Relaxed crystal structures

GeCl (P-3m1), relaxed in r2SCAN+rVV10:
{"group": "P-3m1", "cell": {"a": 4.079, "c": 7.758}, "sites": [["Ge", "2d", "1/3", "2/3", 0.0447], ["Cl", "2d", "1/3", "2/3", 0.3231]]}

CaGe2Cl4 (P-3m1), relaxed in r2SCAN+rVV10:
{"group": "P-3m1", "cell": {"a": 4.079, "c": 13.547}, "sites": [["Ca", "1b", 0, 0, 0.5], ["Ge", "2d", "1/3", "2/3", 0.0255], ["Cl", "2d", "1/3", "2/3", 0.1849], ["Cl", "2d", "1/3", "2/3", 0.6034]]}

Ca2Ge2ICl5 (P3m1), relaxed in r2SCAN+rVV10:
{"group": "P3m1", "cell": {"a": 4.1, "c": 19.884}, "sites": [["Ge", "1c", "2/3", "1/3", 0.9822], ["Ge", "1b", "1/3", "2/3", 0.0175], ["I", "1b", "1/3", "2/3", 0.1443], ["Cl", "1c", "2/3", "1/3", 0.3026], ["Ca", "1a", 0, 0, 0.3732], ["Cl", "1b", "1/3", "2/3", 0.4424], ["Cl", "1c", "2/3", "1/3", 0.5901], ["Ca", "1a", 0, 0, 0.6608], ["Cl", "1b", "1/3", "2/3", 0.7299], ["Cl", "1c", "2/3", "1/3", 0.8733]]}

Cs3Ge2Cl9 (P3m1), relaxed in r2SCAN+rVV10:
{"group": "P3m1", "cell": {"a": 7.258, "c": 9.016}, "sites": [["Cs", "1a", 0, 0, 0], ["Cs", "1b", "1/3", "2/3", 0.6704], ["Cs", "1c", "2/3", "1/3", 0.3397], ["Ge", "1b", "1/3", "2/3", 0.183], ["Ge", "1c", "2/3", "1/3", 0.8044], ["Cl", "3d", 0.4837, 0.5163, 0.03], ["Cl", "3d", 0.182, 0.818, 0.3264], ["Cl", "3d", 0.826, 0.174, 0.6705]]}

Ca2Ge2ICl5 (P-3m1), relaxed in r2SCAN+rVV10:
{"group": "P-3m1", "cell": {"a": 4.1, "c": 39.618}, "sites": [["I", "2d", "1/3", "2/3", 0.04], ["Ge", "2d", "1/3", "2/3", 0.1039], ["Ge", "2d", "2/3", "1/3", 0.1216], ["Cl", "2d", "2/3", "1/3", 0.1762], ["Cl", "2d", "1/3", "2/3", 0.2483], ["Ca", "2c", 0, 0, 0.2833], ["Cl", "2d", "2/3", "1/3", 0.3184], ["Cl", "2d", "1/3", "2/3", 0.3927], ["Ca", "2c", 0, 0, 0.4278], ["Cl", "2d", "2/3", "1/3", 0.4629]]}

Ca2GeICl4 (P-3m1), relaxed in r2SCAN+rVV10:
{"group": "P-3m1", "cell": {"a": 4.109, "c": 31.974}, "sites": [["Ge", "2d", "1/3", "2/3", 0.0111], ["I", "2d", "1/3", "2/3", 0.0902], ["Cl", "2d", "2/3", "1/3", 0.1888], ["Ca", "2c", 0, 0, 0.2321], ["Cl", "2d", "1/3", "2/3", 0.2754], ["Cl", "2d", "2/3", "1/3", 0.3673], ["Ca", "2c", 0, 0, 0.4107], ["Cl", "2d", "1/3", "2/3", 0.454]]}

Ca2Ge2ICl5 (P3m1), relaxed in r2SCAN:
{"group": "P3m1", "cell": {"a": 4.135, "c": 20.619}, "sites": [["Ge", "1c", "2/3", "1/3", 0.983], ["Ge", "1b", "1/3", "2/3", 0.0167], ["I", "1b", "1/3", "2/3", 0.1393], ["Cl", "1c", "2/3", "1/3", 0.3037], ["Ca", "1a", 0, 0, 0.3714], ["Cl", "1b", "1/3", "2/3", 0.4378], ["Cl", "1c", "2/3", "1/3", 0.5931], ["Ca", "1a", 0, 0, 0.6609], ["Cl", "1b", "1/3", "2/3", 0.7272], ["Cl", "1c", "2/3", "1/3", 0.8778]]}

Ca2Ge2ICl5 (R-3m), relaxed in r2SCAN+rVV10:
{"group": "R-3m", "cell": {"a": 4.113, "c": 117.845}, "sites": [["I", "6c", 0, 0, 0.6801], ["Ge", "6c", 0, 0, 0.7016], ["Ge", "6c", 0, 0, 0.3742], ["Cl", "6c", 0, 0, 0.3925], ["Cl", "6c", 0, 0, 0.0838], ["Ca", "6c", 0, 0, 0.4289], ["Cl", "6c", 0, 0, 0.7739], ["Cl", "6c", 0, 0, 0.4646], ["Ca", "6c", 0, 0, 0.8096], ["Cl", "6c", 0, 0, 0.1546]]}
